Relaxed point defects in MgSnPAs (Cc)

Each is one defect in a periodic cell, named by the atoms that it adds and removes. Nearby atoms may have rearranged, and its site needn't be the most stable one. Unless it was free, the lattice is the bulk crystal's, which may come from another functional.

Mg in place of one As atom (As11Mg13P12Sn12, charge +3), relaxed in r2SCAN:
48
Lattice="-4.2252 8.4811 -5.8368 -8.4951 4.2406 5.8695 8.4802 8.4811 -0.0218" pbc="T T T"
P 3.215 15.814 -4.474
P -1 11.621 -4.344
Sn 3.268 13.774 -2.999
Sn -0.976 9.548 -2.879
Mg -1.031 13.72 -2.9
Mg -5.241 9.033 -2.67
P -3.152 5.373 -1.491
As 1.068 5.389 -1.48
As 5.363 9.523 -1.481
P 1.105 9.632 -1.45
P -7.411 9.702 -1.529
As -7.294 13.798 -1.475
P -3.133 13.771 -1.517
As 1.147 13.871 -1.492
As -3.111 9.587 -1.387
As -3.191 18.031 -1.418
Mg 4.788 11.73 -0.389
Sn 1.318 3.242 -0.082
Sn -3.116 7.385 0.047
Sn 5.347 7.367 -0.038
Mg -7.444 7.546 -0.005
Mg 0.989 7.562 -0.004
Mg -11.637 11.725 0.045
Sn 1.053 11.724 -0.05
Mg -3.162 11.781 0.036
Sn -3.155 15.824 -0.043
Mg -7.426 16.005 0
Sn -7.346 11.714 0.149
As 3.187 7.368 1.408
P -1.065 15.885 1.389
P -1.055 7.347 1.473
As -5.309 7.43 1.468
As -9.516 11.632 1.545
P -5.248 11.635 1.493
As -0.997 11.655 1.527
As -5.276 15.831 1.465
P 3.149 11.673 1.562
Sn -0.828 5.127 2.679
Mg -3.061 3.254 2.778
Mg -9.577 9.414 2.934
Mg -1.095 9.424 2.929
Sn 3.108 9.466 2.903
Sn -5.232 9.572 2.938
Sn -1.004 13.87 2.891
Mg -5.327 13.69 2.954
Mg -5.415 5.376 3.058
P -3.176 9.564 4.37
P -7.518 5.377 4.518

Mg in place of one As atom (As11Mg13P12Sn12, charge +5), loosely relaxed in r2SCAN:
48
Lattice="-4.2252 8.4811 -5.8368 -8.4951 4.2406 5.8695 8.4802 8.4811 -0.0218" pbc="T T T"
P 3.26 15.783 -4.501
P -1.038 11.59 -4.304
Sn 3.263 13.777 -3.001
Mg 3.186 9.426 -2.878
Sn -0.954 9.488 -2.879
Mg -1.098 13.739 -2.941
Mg -5.242 8.955 -2.676
Sn -5.226 14.331 -2.571
P -7.398 9.717 -1.569
As 1.117 5.333 -1.469
P -3.161 5.375 -1.48
As 5.396 9.502 -1.484
As 1.106 13.846 -1.544
As -3.112 9.588 -1.433
P 1.108 9.581 -1.444
As -7.475 13.778 -1.405
P -3.139 13.837 -1.418
As -3.193 18.009 -1.444
Mg 4.72 11.701 -0.468
Sn 1.569 3.118 -0.3
Sn 5.408 7.346 -0.063
Mg -7.456 7.523 -0.073
Sn 1.029 11.703 -0.105
Sn -3.185 7.404 0.012
Mg 1.106 7.512 0.001
Mg -11.588 11.667 0.043
Mg -3.189 11.742 0.022
Sn -3.096 15.911 0.076
Mg -7.422 16.107 0.135
Sn -7.317 11.621 0.213
As 3.261 7.35 1.393
P -1.047 7.378 1.379
As -5.339 7.464 1.43
P -0.991 15.908 1.425
P -5.215 11.643 1.507
P 3.125 11.614 1.503
As -1.015 11.68 1.457
As -5.247 15.809 1.515
As -9.499 11.58 1.559
Mg -3.214 3.272 2.813
Mg -5.54 5.342 2.864
Sn 3.104 9.428 2.883
Mg -1.085 9.51 2.881
Sn -5.206 9.577 2.925
Sn -1.012 13.856 2.86
Mg -9.563 9.398 2.996
P -3.145 9.534 4.351
P -7.502 5.273 4.456

Mg in place of one As atom (As11Mg13P12Sn12, charge -1), relaxed in r2SCAN:
48
Lattice="-4.2252 8.4811 -5.8368 -8.4951 4.2406 5.8695 8.4802 8.4811 -0.0218" pbc="T T T"
P -1.025 11.682 -4.417
P 3.237 15.787 -4.406
Sn -1.023 9.636 -2.98
Mg -1.024 5.29 -2.868
Mg -1.066 13.727 -2.923
Sn 3.301 13.729 -2.918
Mg -5.579 9.043 -2.66
As 5.325 9.443 -1.561
As -3.244 9.614 -1.562
As 1.15 5.325 -1.461
P 1.031 9.571 -1.495
As 1.119 13.81 -1.459
As -7.365 13.868 -1.453
P -3.129 13.933 -1.473
P -3.11 5.306 -1.389
As -3.203 18.078 -1.427
P -7.589 9.537 -1.292
Mg 5.006 11.573 -0.167
Mg -3.251 11.821 -0.1
Sn 1.06 3.129 -0.026
Sn 5.36 7.364 0.002
Sn -3.094 7.466 -0.008
Mg 1.007 7.5 -0.016
Sn 1.045 11.623 -0.019
Sn -7.39 11.709 -0.005
Mg -11.656 11.812 -0.009
Sn -3.101 15.91 0.036
Mg -7.458 15.978 0.03
Mg -7.503 7.45 0.119
As -5.256 7.452 1.44
P -5.293 11.645 1.397
P 3.115 11.618 1.428
As -1.121 11.682 1.419
As 3.193 7.425 1.455
P -1.054 7.515 1.466
As -9.532 11.682 1.497
As -5.275 15.828 1.483
P -1.073 15.92 1.546
Mg -1.144 2.892 1.599
Sn -0.953 5.345 2.842
Mg -5.241 5.249 2.864
Mg -1.123 9.547 2.93
Sn -5.246 9.611 2.91
Sn 3.168 9.577 2.925
Mg -5.38 13.652 2.907
Sn -0.958 13.809 2.914
P -7.316 5.325 4.279
P -3.186 9.564 4.389

Mg in place of one As atom (As11Mg13P12Sn12, charge +2, atomic moments summing to 0.6 μB), relaxed in r2SCAN:
48
Lattice="-4.2252 8.4811 -5.8368 -8.4951 4.2406 5.8695 8.4802 8.4811 -0.0218" pbc="T T T"
P -1.116 11.663 -4.447
P 3.206 16.053 -4.368
Mg -5.193 10.382 -3.425
Sn 3.303 13.775 -3.086
Sn -0.974 9.618 -3.005
Mg -1.081 13.743 -2.976
Mg 3.165 9.539 -2.914
Mg -5.428 7.987 -1.726
P -7.268 9.774 -1.669
As -3.207 9.612 -1.562
P -3.185 13.799 -1.552
As 1.156 13.962 -1.554
P -3.135 5.442 -1.512
As 5.384 9.625 -1.453
P 1.053 9.673 -1.498
As -7.408 13.893 -1.493
As -3.112 18.082 -1.477
As 1.058 5.292 -1.423
Mg 5.07 11.835 -0.181
Mg 1.013 7.549 -0.083
Sn 1.115 11.762 -0.061
Sn -3.179 15.865 -0.11
Mg -7.553 16.088 -0.056
Sn 5.34 7.444 -0.024
Sn -3.021 7.46 0.042
Mg -11.68 11.796 -0.008
Sn -7.355 11.759 -0.01
Mg -3.232 11.779 -0.023
Mg 0.775 16.148 -0.01
Sn 0.929 3.089 0.067
As -5.338 7.533 1.301
As 3.173 7.454 1.406
As -9.513 11.668 1.444
As -1.038 11.67 1.397
P 3.173 11.736 1.432
As -5.344 15.885 1.353
P -1.006 7.342 1.483
P -5.304 11.713 1.463
P -1.195 15.912 1.461
Sn -1.054 5.142 2.834
Sn 3.231 9.624 2.826
Mg -5.351 5.368 2.871
Mg -9.532 9.523 2.924
Mg -1.051 9.499 2.891
Sn -5.293 9.641 2.92
Sn -0.999 13.815 2.875
P -7.422 5.348 4.325
P -3.164 9.657 4.316

Mg in place of one As atom (As11Mg13P12Sn12, charge +4, atomic moments summing to 0.4 μB), relaxed in r2SCAN:
48
Lattice="-4.2252 8.4811 -5.8368 -8.4951 4.2406 5.8695 8.4802 8.4811 -0.0218" pbc="T T T"
P 3.232 15.802 -4.483
P -1.026 11.611 -4.312
Sn 3.262 13.784 -2.988
Sn -0.964 9.517 -2.871
Mg -1.08 13.743 -2.912
Sn -5.201 13.883 -2.884
Mg -5.247 9.014 -2.681
As 1.091 5.348 -1.483
P -3.154 5.384 -1.487
As 5.38 9.513 -1.494
P -7.407 9.72 -1.55
P -3.152 13.798 -1.474
As 1.119 13.853 -1.512
As -3.115 9.596 -1.412
P 1.108 9.6 -1.441
As -7.437 13.824 -1.38
As -3.192 18.021 -1.435
Mg 4.788 11.719 -0.42
Sn 1.526 3.151 -0.263
Sn 5.372 7.365 -0.05
Sn 1.059 11.71 -0.064
Sn -3.145 7.405 0.028
Mg -7.445 7.541 -0.046
Mg 1.036 7.528 0.006
Mg -3.164 11.77 0.03
Sn -3.15 15.862 0
Mg -11.613 11.687 0.058
Mg -7.415 16.074 0.088
Sn -7.341 11.678 0.18
As -5.322 7.44 1.446
P -1.055 7.375 1.434
As 3.22 7.368 1.403
P -1.04 15.889 1.385
P -5.233 11.642 1.49
P 3.165 11.648 1.533
As -0.998 11.652 1.495
As -5.26 15.827 1.506
As -9.507 11.601 1.564
Mg -3.072 3.298 2.796
Mg -1.102 9.459 2.926
Sn 3.114 9.463 2.892
Sn -5.221 9.577 2.915
Sn -1.012 13.859 2.858
Mg -5.461 5.345 2.967
Mg -9.579 9.389 2.957
Mg -5.323 13.676 2.974
P -3.174 9.554 4.365
P -7.511 5.301 4.47

Sn in place of one Mg atom (As24Mg23P24Sn25, charge +2), relaxed in r2SCAN:
96
Lattice="-12.7352 0 5.8804 0.0298 8.4811 -11.6953 0.0298 -8.4811 -11.6953" pbc="T T T"
Mg -1.059 0.97 -20.462
P -3.135 1.085 -19.007
Sn -7.333 -1.092 -17.526
Mg -3.203 -0.993 -17.55
Sn -3.082 3.139 -17.541
As -9.498 -1.082 -16.071
P -5.267 -1.083 -16.072
As -1.008 -1.093 -16.11
P -1.012 3.142 -16.07
As -5.242 3.171 -16.076
Mg -1.144 -3.241 -14.655
Sn -1.033 1.05 -14.656
Sn -5.241 -3.153 -14.628
Mg -5.324 0.994 -14.623
Sn -9.454 1.059 -14.591
Mg -1.085 5.219 -14.608
P -3.171 -3.171 -13.16
As -3.148 1.093 -13.153
P -3.162 5.333 -13.158
P -11.637 -3.165 -13.141
As -7.385 -3.169 -13.138
As -11.619 1.074 -13.137
P -7.387 1.082 -13.141
Sn -3.135 -1.092 -11.755
Sn -7.357 -5.33 -11.68
Mg -3.224 -5.243 -11.691
Sn -11.582 -1.096 -11.698
Mg -7.4 -0.994 -11.681
Sn -7.362 3.143 -11.68
Mg -11.675 3.227 -11.655
Mg -3.213 3.272 -11.691
Sn -3.123 7.388 -11.685
As -9.524 -5.315 -10.202
P -5.294 -5.335 -10.225
As -1.049 -5.322 -10.229
P -9.51 -1.074 -10.239
As -5.223 -1.08 -10.2
P -1.031 -1.074 -10.235
As -9.517 3.168 -10.2
P -5.289 3.167 -10.233
As -1.056 3.172 -10.219
As -5.273 7.405 -10.212
P -1.044 7.392 -10.248
Sn -5.241 -7.396 -8.759
Mg -5.302 -3.268 -8.763
Sn -9.414 -3.127 -8.797
Mg -9.523 0.983 -8.776
Sn -5.218 1.109 -8.776
Mg -5.333 5.234 -8.756
Sn -1.008 5.348 -8.765
Sn -0.966 -3.197 -8.74
Mg -1.078 1.039 -8.738
Sn -9.465 5.325 -8.74
P -11.653 -7.378 -7.286
As -7.396 -7.413 -7.29
As -11.644 -3.213 -7.326
P -7.396 -3.169 -7.298
As -3.138 -3.154 -7.297
P -11.644 1.074 -7.281
As -7.388 1.093 -7.306
P -3.169 1.074 -7.301
As -11.64 5.277 -7.287
P -7.407 5.323 -7.287
As -3.163 5.31 -7.302
Sn -7.328 -1.082 -5.896
Sn -11.601 -5.377 -5.751
Mg -7.437 -5.253 -5.833
Sn -11.663 -1.033 -5.821
Mg -3.229 -0.986 -5.817
Sn -11.618 3.175 -5.751
Sn -3.118 3.152 -5.843
Mg -7.435 3.258 -5.825
Mg -11.699 7.481 -5.825
P -9.513 -5.345 -4.36
P -5.334 -1.081 -4.363
As -1.057 -1.083 -4.363
P -1.053 3.148 -4.377
P -9.522 3.156 -4.365
As -5.275 3.157 -4.372
As -9.49 -1.097 -4.314
Sn -5.257 -3.159 -2.912
Mg -5.352 1 -2.903
Sn -9.527 1.145 -2.859
Sn -1.031 1.087 -2.914
Mg -9.582 5.244 -2.897
Mg -9.591 -3.33 -2.85
P -11.655 -3.16 -1.406
As -7.413 -3.159 -1.439
As -11.669 1.065 -1.398
P -7.444 1.069 -1.445
As -3.184 1.07 -1.448
Mg -7.474 -0.997 0.04
Mg -11.721 3.263 0.039
Sn -11.626 -1.099 0.067
P -9.554 -1.087 1.502
Mg -9.591 0.991 2.962

Mg in place of one Sn atom (As24Mg25P24Sn23, charge -2), relaxed in r2SCAN:
96
Lattice="-12.7352 0 5.8804 0.0298 8.4811 -11.6953 0.0298 -8.4811 -11.6953" pbc="T T T"
Mg -1.053 1.006 -20.456
P -3.139 1.097 -18.998
Sn -7.331 -1.091 -17.538
Mg -3.185 -0.982 -17.529
Sn -3.116 3.173 -17.533
P -5.27 -1.08 -16.062
As -1.01 -1.062 -16.079
P -1.033 3.164 -16.083
As -9.481 -1.067 -16.042
As -5.253 3.188 -16.043
Sn -5.223 -3.16 -14.606
Mg -1.065 -3.235 -14.602
Mg -5.311 1.011 -14.604
Sn -9.453 1.117 -14.6
Sn -0.966 1.102 -14.61
Mg -1.067 5.243 -14.609
P -11.634 -3.151 -13.124
As -7.377 -3.159 -13.122
P -3.154 -3.139 -13.144
As -11.615 1.073 -13.12
P -7.392 1.089 -13.132
As -3.135 1.077 -13.148
P -3.127 5.314 -13.121
Sn -7.369 -5.357 -11.693
Mg -3.182 -5.218 -11.677
Sn -3.135 -1.078 -11.664
Sn -7.336 3.184 -11.691
Mg -3.181 3.246 -11.675
Mg -11.684 3.256 -11.662
Sn -3.099 7.389 -11.684
Sn -11.563 -1.089 -11.647
Mg -7.434 -0.984 -11.646
P -5.281 -5.329 -10.252
As -9.531 -5.321 -10.232
As -1.013 -5.301 -10.221
P -9.516 -1.087 -10.183
P -1.046 -1.077 -10.244
As -5.273 -1.049 -10.182
As -9.509 3.168 -10.227
P -5.264 3.174 -10.244
As -1.008 3.161 -10.221
As -5.267 7.409 -10.217
P -1.029 7.407 -10.225
Sn -5.238 -7.379 -8.768
Mg -5.389 -3.267 -8.75
Sn -1.002 -3.131 -8.76
Mg -1.091 0.984 -8.753
Mg -5.323 5.23 -8.759
Sn -9.467 5.325 -8.756
Sn -0.996 5.333 -8.77
Sn -9.41 -3.182 -8.725
Mg -9.482 1.015 -8.703
Sn -5.313 1.139 -8.718
P -11.643 -7.392 -7.277
As -7.391 -7.398 -7.28
As -11.622 -3.162 -7.294
P -7.406 -3.164 -7.299
As -3.174 -3.147 -7.31
P -11.63 1.079 -7.283
P -3.18 1.095 -7.317
As -11.625 5.314 -7.275
P -7.402 5.319 -7.287
As -3.152 5.314 -7.287
As -7.381 1.038 -7.235
Mg -7.443 -5.184 -5.858
Mg -7.467 3.198 -5.869
Sn -11.588 -5.31 -5.819
Mg -7.322 -1.127 -5.824
Mg -11.653 -0.999 -5.772
Mg -3.248 -0.97 -5.802
Sn -11.576 3.143 -5.813
Sn -3.14 3.134 -5.831
Mg -11.68 7.491 -5.811
P -9.522 -5.294 -4.355
As -9.493 -1.06 -4.411
P -5.275 -1.084 -4.369
As -1.037 -1.071 -4.387
As -5.3 3.154 -4.359
P -1.067 3.17 -4.375
P -9.528 3.151 -4.344
Mg -9.611 -3.155 -2.932
Sn -5.206 -3.077 -2.93
Mg -5.32 0.933 -2.916
Sn -9.519 1.019 -2.937
Sn -1.009 1.091 -2.923
Mg -9.575 5.226 -2.891
As -7.402 -3.162 -1.481
P -7.431 1.08 -1.471
P -11.672 -3.151 -1.416
As -11.661 1.086 -1.419
As -3.153 1.09 -1.427
Sn -11.611 -1.075 0.034
Mg -7.462 -0.996 -0.01
Mg -11.725 3.246 0.032
P -9.531 -1.082 1.485
Mg -9.589 1.001 2.943
